Relaxed surfaces of Cu2HgSnTe4 (Pna21)

Miller indices refer to the conventional cell with roughly a = 15.3 Å, b = 7.2 Å, c = 8.8 Å. A slab's termination, or an adsorbate's site, needn't be the most stable one. Unless it was free, the lattice is the bulk crystal's, which may come from another functional.

A (122) slab (32 Cu, 16 Hg, 16 Sn and 64 Te atoms), relaxed in r2SCAN+rVV10 with the first 66 atoms held:
128
Lattice="11.3135 0 0 4.5435 30.9494 0 0 0 28.0004" pbc="T T F"
Cu 6.614 2.231 11.325
Sn 3.227 17.745 11.297
Te 2.412 15.063 11.52
Te 10.795 30.657 11.591
Hg 3.897 6.334 11.848
Cu 11.886 21.608 11.819
Hg 4.967 14.057 11.927
Te 8.069 17.37 11.94
Cu 12.914 29.321 11.948
Te 0.595 1.759 11.965
Te 4.724 11.068 11.978
Te 12.272 26.764 12.019
Te 14.138 22.642 12.389
Te 6.62 28.713 12.367
Hg 9.554 10.445 12.596
Cu 6.23 26.118 12.64
Hg 10.623 18.168 12.676
Cu 2.714 2.883 12.77
Te 6.347 7.217 12.841
Te 10.08 13.393 12.774
Te 8.481 24.949 12.809
Te 12.004 9.269 13.215
Cu 11.374 6.784 13.266
Sn 7.956 22.225 13.265
Te 7.734 3.305 13.376
Sn 8.884 29.917 13.515
Cu 12.27 14.469 13.554
Te 2.071 5.251 13.737
Te 4.423 18.491 13.703
Cu 5.718 9.524 13.765
Te 10.38 20.947 13.777
Sn 13.613 25.031 13.776
Sn 9.997 1.773 14.026
Cu 6.614 17.209 14.053
Te 13.726 30.041 14.248
Te 6.252 14.685 14.319
Cu 7.343 5.636 14.547
Hg 3.897 21.312 14.576
Te 3.525 1.399 14.668
Te 7.728 10.793 14.747
Cu 8.371 13.35 14.676
Te 11.909 16.737 14.693
Te 4.724 26.046 14.706
Hg 4.967 29.035 14.655
Te 9.594 6.671 15.117
Te 2.077 12.741 15.095
Hg 9.554 25.423 15.325
Hg 6.08 2.196 15.404
Cu 1.686 10.147 15.368
Te 3.938 8.978 15.537
Cu 2.714 17.861 15.498
Te 10.08 28.37 15.502
Te 6.347 22.195 15.569
Te 12.004 24.246 15.943
Sn 3.413 6.253 15.993
Cu 11.374 21.762 15.994
Te 7.734 18.283 16.104
Sn 4.341 13.945 16.243
Cu 12.27 29.447 16.282
Te 11.193 2.519 16.431
Te 5.837 4.976 16.505
Sn 9.069 9.059 16.504
Te 13.385 20.229 16.466
Cu 5.718 24.502 16.493
Cu 2.07 1.237 16.781
Sn 9.997 16.751 16.754
Te 3.077 14.882 7.255
Te 10.317 7.896 7.386
Hg 3.975 12.384 7.357
Te 5.519 10.224 7.463
Te 7.751 6.91 7.853
Te 8.749 19.081 8.042
Te 10.683 15.479 8.662
Cu 10.554 9.944 8.798
Cu 4.93 15.637 8.77
Te 12.303 11.735 9.12
Cu 12.883 14.315 9.234
Cu 10.618 17.915 9.248
Te 4.961 18.102 9.157
Hg 9.363 21.397 9.262
Cu 11.581 7.35 9.478
Te 2.778 7.665 9.646
Cu 4.363 9.677 9.631
Te 6.572 13.89 9.571
Cu 6.17 11.31 9.73
Te 11.233 23.195 9.873
Te 14.372 29.735 9.901
Cu 7.223 18.83 10.059
Te 8.438 10.186 10.165
Te 5.528 25.326 10.288
Hg 14.861 27.114 10.38
Sn 8.127 7.388 10.586
Te 12.257 19.262 10.622
Sn 8.941 14.955 10.742
Te 4.469 3.512 11.027
Sn 2.162 10.142 11.026
Te 6.68 21.263 11.011
Te 10.392 5.868 11.128
Cu 4.971 23.095 11.196
Cu 10.603 24.94 11.498
Cu 4.869 30.287 11.511
Hg 11.999 6.241 16.682
Hg 11.128 12.619 16.83
Te 8.919 14.146 17.037
Te 6.149 29.649 17.053
Cu 7.586 20.652 17.156
Te 7.277 0.738 17.43
Te 11.579 9.916 17.44
Te 3.237 16.26 17.415
Te 7.74 25.778 17.437
Cu 8.32 28.351 17.39
Hg 5.316 17.934 17.811
Te 13.371 27.775 17.815
Cu 9.697 1.227 17.966
Te 9.789 21.531 17.994
Cu 13.213 25.214 17.956
Te 4.078 24.04 18.392
Te 3.387 2.527 18.609
Sn 3.259 21.391 18.899
Te 5.884 20.259 19.096
Sn 4.499 28.516 19.222
Sn 8.983 23.885 19.274
Hg 10.961 27.65 19.476
Hg 1.301 1.235 19.645
Te 8.849 29.299 19.732
Sn 5.566 0.945 19.784
Te 11.508 24.988 19.911
Te 10.253 0.145 20.189

A (122) slab (32 Cu, 16 Hg, 16 Sn and 64 Te atoms), relaxed in r2SCAN+rVV10 with the first 66 atoms held:
128
Lattice="11.3135 0 0 4.5435 30.9494 0 0 0 28.0004" pbc="T T F"
Cu 6.614 2.231 11.325
Sn 3.227 17.745 11.297
Te 2.412 15.063 11.52
Te 10.795 30.657 11.591
Hg 3.897 6.334 11.848
Cu 11.886 21.608 11.819
Hg 4.967 14.057 11.927
Te 8.069 17.37 11.94
Cu 12.914 29.321 11.948
Te 0.595 1.759 11.965
Te 4.724 11.068 11.978
Te 12.272 26.764 12.019
Te 14.138 22.642 12.389
Te 6.62 28.713 12.367
Hg 9.554 10.445 12.596
Cu 6.23 26.118 12.64
Hg 10.623 18.168 12.676
Cu 2.714 2.883 12.77
Te 6.347 7.217 12.841
Te 10.08 13.393 12.774
Te 8.481 24.949 12.809
Te 12.004 9.269 13.215
Cu 11.374 6.784 13.266
Sn 7.956 22.225 13.265
Te 7.734 3.305 13.376
Sn 8.884 29.917 13.515
Cu 12.27 14.469 13.554
Te 2.071 5.251 13.737
Te 4.423 18.491 13.703
Cu 5.718 9.524 13.765
Te 10.38 20.947 13.777
Sn 13.613 25.031 13.776
Sn 9.997 1.773 14.026
Cu 6.614 17.209 14.053
Te 13.726 30.041 14.248
Te 6.252 14.685 14.319
Cu 7.343 5.636 14.547
Hg 3.897 21.312 14.576
Te 3.525 1.399 14.668
Te 7.728 10.793 14.747
Cu 8.371 13.35 14.676
Te 11.909 16.737 14.693
Te 4.724 26.046 14.706
Hg 4.967 29.035 14.655
Te 9.594 6.671 15.117
Te 2.077 12.741 15.095
Hg 9.554 25.423 15.325
Hg 6.08 2.196 15.404
Cu 1.686 10.147 15.368
Te 3.938 8.978 15.537
Cu 2.714 17.861 15.498
Te 10.08 28.37 15.502
Te 6.347 22.195 15.569
Te 12.004 24.246 15.943
Sn 3.413 6.253 15.993
Cu 11.374 21.762 15.994
Te 7.734 18.283 16.104
Sn 4.341 13.945 16.243
Cu 12.27 29.447 16.282
Te 11.193 2.519 16.431
Te 5.837 4.976 16.505
Sn 9.069 9.059 16.504
Te 13.385 20.229 16.466
Cu 5.718 24.502 16.493
Cu 2.07 1.237 16.781
Sn 9.997 16.751 16.754
Te 3.094 14.882 7.249
Hg 4.004 12.388 7.335
Te 10.331 7.909 7.383
Te 5.53 10.22 7.457
Te 7.78 6.886 7.851
Te 8.765 19.097 8.033
Te 10.689 15.48 8.671
Cu 10.56 9.957 8.795
Cu 4.948 15.642 8.764
Te 12.316 11.734 9.121
Cu 12.898 14.316 9.223
Cu 10.623 17.918 9.238
Te 4.962 18.101 9.158
Hg 9.346 21.409 9.282
Cu 11.583 7.346 9.479
Te 2.785 7.663 9.645
Cu 4.372 9.677 9.625
Te 6.578 13.887 9.576
Cu 6.178 11.304 9.73
Te 11.232 23.197 9.876
Te 14.37 29.73 9.9
Cu 7.237 18.822 10.041
Te 8.445 10.181 10.162
Te 5.528 25.322 10.289
Hg 14.862 27.109 10.383
Sn 8.135 7.38 10.583
Te 12.258 19.262 10.623
Sn 8.944 14.957 10.743
Te 4.47 3.511 11.027
Sn 2.169 10.135 11.027
Te 6.684 21.26 11.008
Te 10.398 5.862 11.129
Cu 4.97 23.089 11.189
Cu 10.603 24.945 11.498
Cu 4.87 30.287 11.502
Hg 11.997 6.276 16.674
Hg 11.129 12.639 16.824
Te 8.908 14.146 17.04
Te 6.164 29.642 17.048
Cu 7.578 20.657 17.162
Te 7.278 0.729 17.425
Te 11.574 9.928 17.437
Te 3.255 16.274 17.42
Te 7.766 25.728 17.447
Cu 8.314 28.315 17.369
Hg 5.326 17.957 17.829
Te 13.381 27.751 17.777
Cu 9.698 1.216 17.958
Te 9.786 21.52 17.986
Cu 13.21 25.183 17.963
Te 4.084 24.03 18.396
Te 3.402 2.475 18.635
Sn 3.225 21.382 18.934
Te 5.881 20.288 19.109
Sn 4.49 28.499 19.197
Sn 8.938 23.831 19.365
Hg 10.985 27.52 19.495
Hg 1.296 1.204 19.652
Te 8.882 29.2 19.717
Sn 5.567 0.856 19.777
Te 11.535 24.874 19.934
Te 10.242 0.123 20.178

A (212) slab (32 Cu, 16 Hg, 16 Sn and 64 Te atoms), relaxed in r2SCAN+rVV10 with the first 48 atoms held:
128
Lattice="16.7989 0 0 -4.5594 16.9582 0 0 0 28.0703" pbc="T T F"
Te 5.116 9.401 11.641
Te 14.398 4.905 11.749
Te 3.726 13.386 11.745
Te 15.24 0.773 11.945
Te 6.358 5.052 11.961
Te 13.501 9.083 11.994
Te 7.254 0.57 12.064
Te 12.072 13.422 12.183
Te 10.456 6.473 12.284
Te 2.946 2.307 12.55
Te 1.018 10.527 12.567
Te 9.058 10.784 12.554
Te -0.779 14.803 12.589
Te 11.292 1.939 12.789
Te 2.042 6.389 12.752
Te 8.034 14.833 12.822
Sn 4.781 0.35 13.382
Cu 13.17 0.306 13.397
Cu 9.839 13.158 13.4
Hg 1.441 13.367 13.434
Hg 0.66 0.983 13.598
Cu 9.059 1.138 13.743
Cu -2.848 13.941 13.846
Sn 5.561 13.925 13.803
Cu 1.284 8.46 14.058
Sn 9.651 8.493 14.067
Cu 2.335 4.306 14.159
Hg 10.679 4.501 14.224
Hg 5.339 9.074 14.388
Cu 6.624 5.138 14.508
Sn 14.99 5.11 14.488
Cu 13.794 9.245 14.502
Te -1.004 7.756 14.994
Te 8.278 3.26 15.102
Te -2.394 11.741 15.098
Te 0.238 3.407 15.314
Te 7.382 7.438 15.347
Te 4.561 16.086 15.298
Te -3.426 15.883 15.417
Te 5.953 11.777 15.536
Te 4.336 4.828 15.638
Te 13.625 0.662 15.903
Te 11.697 8.882 15.92
Te 2.938 9.139 15.907
Te 9.9 13.158 15.942
Te 5.172 0.294 16.142
Te 12.721 4.743 16.105
Te 1.914 13.188 16.175
Te 11.443 10.823 8.213
Te 3.86 6.713 8.491
Te 3.313 11.057 8.47
Te 9.813 14.838 8.495
Te 12.447 6.285 8.588
Te 4.75 1.379 8.732
Te 13.256 2.079 8.685
Sn 10.617 8.213 8.682
Hg 0.948 12.2 8.689
Cu 9.502 12.305 8.683
Cu 2.391 8.729 8.821
Te -0.065 8.109 8.944
Te 1.169 15.695 8.936
Te 7.047 11.896 8.976
Cu 8.051 16.576 9.01
Te 5.373 16.521 9.144
Te 9.062 4.028 9.194
Te 7.976 7.948 9.228
Te -1.674 12.384 9.25
Te -2.786 16.322 9.164
Te 0.651 3.245 9.441
Sn 10.861 2.063 10.042
Cu -0.94 14.742 10.044
Cu 2.536 1.663 10.076
Hg 6.827 2.635 10.063
Hg 7.079 14.349 10.164
Cu 15.119 2.73 10.315
Sn 11.691 15.567 10.427
Hg 0.318 5.784 10.536
Cu 3.241 15.609 10.475
Sn -1.007 10.037 10.704
Cu 7.442 10.042 10.661
Cu 8.442 5.984 10.793
Cu 3.042 10.808 10.987
Hg 11.493 10.818 11.023
Sn 4.319 6.756 11.147
Cu 12.735 6.782 11.071
Sn 10.889 15.634 16.673
Cu 2.519 15.607 16.805
Cu 3.753 11.529 16.902
Hg 12.184 11.712 16.883
Hg 6.565 16.891 17.024
Sn -0.547 12.199 17.139
Cu -1.709 16.641 17.113
Cu 14.074 2.775 17.231
Cu 7.846 12.391 17.274
Sn 3.418 6.822 17.401
Hg 4.337 2.821 17.516
Cu 11.948 6.787 17.477
Cu 1.141 3.51 17.705
Sn 8.771 3.658 17.821
Hg -0.793 7.337 17.759
Cu 7.479 7.578 17.848
Te 8.461 10.097 18.338
Te 6.767 14.37 18.535
Te -1.648 14.456 18.522
Te 9.615 6.243 18.616
Hg 16.154 1.674 18.725
Te 1.291 5.794 18.84
Te 2.212 1.466 18.858
Te -0.382 10.175 18.948
Te 10.769 1.977 18.959
Cu 7.085 5.418 18.98
Hg 5.831 10.3 18.991
Cu 13.931 10.096 19.124
Cu 8.3 1.51 19.316
Te 14.854 4.026 19.294
Te 5.384 7.303 19.335
Te 13.582 7.57 19.296
Te 3.289 15.979 19.298
Cu 8.979 14.77 19.448
Hg 0.769 15.185 19.357
Te 3.523 11.549 19.492
Cu 12.9 14.005 19.483
Te 11.19 15.841 19.514
Te 6.366 3.095 19.565
Te 12.118 11.688 19.747
Sn 12.242 5.117 20.062
Sn 9.257 12.202 20.054
Sn 4.859 13.834 20.676

A (111) slab (16 Cu, 8 Hg, 8 Sn and 32 Te atoms), relaxed in r2SCAN+rVV10 with the first 38 atoms held:
64
Lattice="11.3135 0 0 4.5435 16.203 0 0 0 27.5111" pbc="T T F"
Te 8.966 2.598 11.016
Te 15.339 14.946 10.982
Cu 11.157 1.276 11.145
Cu 6.145 13.57 11.109
Sn 12.5 6.353 11.213
Te 13.025 9.115 11.222
Cu 10.773 10.296 11.252
Te 11.164 12.899 11.419
Te 3.61 5.007 11.502
Te 5.139 0.702 11.696
Sn 6.843 9.032 12.189
Hg 8.44 5.232 12.351
Cu 7.258 1.675 12.679
Sn 13.428 13.893 12.754
Te 0.964 1.989 13.347
Te 9.267 9.876 13.276
Te 10.89 5.935 13.479
Te 6.956 13.892 13.497
Sn 3.227 0.369 13.73
Hg 9.51 12.831 13.73
Cu 4.604 5.437 13.825
Hg 2.784 9.158 13.781
Te 6.615 3.846 14.031
Te 5.234 7.894 14.193
Te 12.612 16.095 14.3
Te 14.623 12.034 14.453
Cu 10.261 8.054 14.778
Cu 11.886 4.089 14.894
Hg 10.623 0.554 15.16
Cu 5.5 12.964 15.403
Te 2.824 5.013 15.63
Te 12.272 9.139 15.959
Te 4.423 0.7 16.227
Te 10.795 13.048 16.194
Sn 7.956 4.454 16.424
Te 8.481 7.217 16.433
Cu 11.157 15.58 16.356
Cu 6.23 8.397 16.464
Te 4.41 7.955 7.809
Hg 1.969 6.981 7.942
Te 10.055 9.974 8.792
Te 11.049 5.778 8.876
Hg 8.076 11.715 9.231
Te 7.578 14.383 9.174
Cu 9.432 7.664 9.383
Cu 4.731 6.645 9.949
Cu 3.86 9.249 9.877
Te 7.292 6.887 10.43
Te 5.516 11 10.758
Cu 9.406 14.586 10.848
Cu 12.908 11.663 16.316
Te 6.584 10.999 16.592
Te 10.394 3.135 16.692
Te 5.059 14.967 16.899
Cu 7.488 15.332 17.485
Sn 1.95 6.881 17.582
Sn 9.052 11.527 18.06
Hg 4.194 10.496 18.243
Te 4.593 7.784 18.318
Te 7.954 0.296 18.389
Te 13.434 12.156 18.78
Sn 14.663 14.716 19.239
Hg 10.401 15.05 19.17
Te 8.038 13.877 19.488

A (012) slab (24 Cu, 12 Hg, 12 Sn and 48 Te atoms), relaxed in r2SCAN+rVV10 with the first 39 atoms held:
96
Lattice="15.2242 0 0 0 16.7989 0 0 0 27.1089" pbc="T T F"
Hg 5.895 16.139 12.023
Cu 5.198 3.628 12.14
Cu 6.099 7.74 12.085
Sn 5.232 12.018 12.108
Te 10.246 12.463 12.16
Te 0.99 8.514 12.366
Te 8.602 8.521 12.37
Te 2.633 13.018 12.499
Te 8.827 16.561 12.495
Te 10.376 4.078 12.617
Te 1.215 0.167 12.743
Te 2.763 4.206 12.695
Hg 13.507 0.78 12.902
Cu 12.811 4.835 12.877
Cu 13.711 9.125 12.93
Sn 12.844 13.268 12.871
Hg 1.717 10.799 13.891
Cu 1.514 2.4 13.952
Sn 2.38 6.678 13.975
Te 12.591 7.124 14.027
Cu 2.414 15.088 14.008
Te 6.622 3.174 14.233
Te 14.235 3.182 14.238
Te 4.979 7.679 14.366
Te 14.009 11.221 14.363
Te 12.461 15.537 14.485
Te 6.397 11.627 14.61
Te 4.849 15.665 14.563
Sn 9.992 7.928 14.738
Cu 10.026 16.295 14.744
Cu 9.126 3.785 14.797
Hg 9.329 12.24 14.77
Sn 5.232 1.339 15.843
Hg 5.895 5.459 15.758
Cu 6.099 13.86 15.82
Te 10.246 1.784 15.895
Cu 5.198 9.748 15.875
Te 8.602 14.641 16.105
Te 8.827 5.882 16.231
Te 5.897 16.197 6.851
Hg 8.496 16.216 8.047
Te 10.191 14.203 8.493
Te 1.042 2.197 8.594
Cu 6.373 0.961 8.708
Te 8.552 2.313 8.658
Te 1.712 10.617 8.65
Te 2.73 14.774 8.773
Cu 5.236 14.991 8.91
Cu 14.047 2.611 9.753
Hg 14.696 11.581 9.796
Cu 12.005 15.206 9.805
Cu 2.263 12.611 10.036
Sn 2.392 0.338 10.212
Te 12.415 0.842 10.3
Te 13.782 5.065 10.405
Hg 1.196 4.207 10.508
Te 12.745 9.601 10.521
Te 4.92 1.569 10.649
Te 5.91 5.611 10.638
Te 6.716 13.828 10.57
Te 14.17 14.155 10.612
Te 5.13 9.64 10.683
Cu 2.612 9.704 10.811
Cu 9.354 14.582 10.88
Sn 9.883 1.813 10.992
Sn 11.681 7.011 11.021
Hg 8.437 5.563 11.421
Cu 10.525 9.999 11.619
Te 1.021 14.383 16.032
Te 2.605 2.376 16.229
Te 10.371 10.235 16.269
Te 2.771 10.486 16.4
Te 1.252 6.355 16.5
Sn 12.78 2.539 16.566
Cu 12.797 10.922 16.588
Cu 13.736 15.089 16.624
Hg 13.506 6.746 16.781
Hg 1.091 0.198 16.969
Cu 2.965 4.662 17.231
Cu 2.079 8.422 17.677
Te 12.699 13.148 17.846
Cu 10.731 6.264 17.881
Te 6.82 9.502 17.932
Te 4.723 14.133 18.02
Te 13.772 0.439 18.101
Te 13.561 9.117 18.237
Sn 2.194 12.73 18.181
Te 12.606 4.634 18.372
Te 5.07 5.147 18.441
Cu 9.417 9.767 18.564
Sn 10.232 14.341 18.56
Sn 4.705 7.904 18.662
Hg 6.632 12.468 18.848
Te 11.185 8.193 19.473
Te 9.098 11.978 19.814
Te 2.641 8.768 20.108
